Computed properties of Hf9Ti3Ga4N2 (I4mm)

Hf9Ti3Ga4N2 was modelled from Ti6Ga2N (P4/mmm; itself a constructed crystal) by replacing 75% of the Ti by Hf in an ordered pattern.

How was it computed?
We optimised the atoms and lattice with plane-wave r2SCAN in VASP, keeping the symmetry. For comparison we relaxed it with PBEsol (Quantum ESPRESSO).

Computing times, on virtual CPUs of a shared Intel Xeon server
Method | k-points | One run
r2SCAN (VASP) | 6×6×6 | not given
PBEsol (Quantum ESPRESSO) | 6×6×6 | 7.2 min on 16 CPUs
One run is the wall time to compute the 18-atom cell from scratch, at fixed geometry with those k-points, plus any analysis of its bands, orbitals and charges, which differs between methods.

The density of states is a broadened average over interpolated bands, and can be 20% or more from the value at the Fermi level itself.

Where are the atoms?
The crystal is tetragonal (I4mm). Its primitive cell in fractional coordinates:
a, b, c = 6.184, 6.184, 9.237 Å; α, β, γ = 109.56°, 109.56°, 90°
N 0.9993 0.9993 0.9986
N 0.4965 0.4965 0.9929
Hf 0.4997 0.0055 0.5051
Hf 0.0055 0.4997 0.5051
Hf 0.0055 0.0055 0.5051
Hf 0.4997 0.4997 0.5051
Hf 0.2477 0.7491 0.9968
Hf 0.7491 0.2477 0.9968
Hf 0.7491 0.7491 0.9968
Hf 0.2477 0.2477 0.9968
Hf 0.6322 0.6322 0.2645
Ti 0.1304 0.1304 0.2607
Ti 0.3685 0.3685 0.737
Ti 0.8683 0.8683 0.7365
Ga 0.1265 0.6265 0.253
Ga 0.6265 0.1265 0.253
Ga 0.374 0.874 0.748
Ga 0.874 0.374 0.748

What does the calculation predict?
Formation energy (eV/atom): r2SCAN gives −0.645, PBEsol gives −0.651
Volume per atom (Å³): r2SCAN gives 17.29, PBEsol gives 16.95
Density of states within 0.4 eV of E_F (states/eV per atom): r2SCAN gives 0.88, PBEsol gives 0.96

It has no band gap in r2SCAN, and the states at the Fermi level are mainly Hf d and Ti d.

What is known of its stability?
At 0 K, the machine-learned potential PET-OMAD-S finds no imaginary vibration in a supercell of 72 atoms. Its r2SCAN energy of mixing from Ti6Ga2N and Hf6Ga2N in the P4/mmm structure is +4 meV/atom.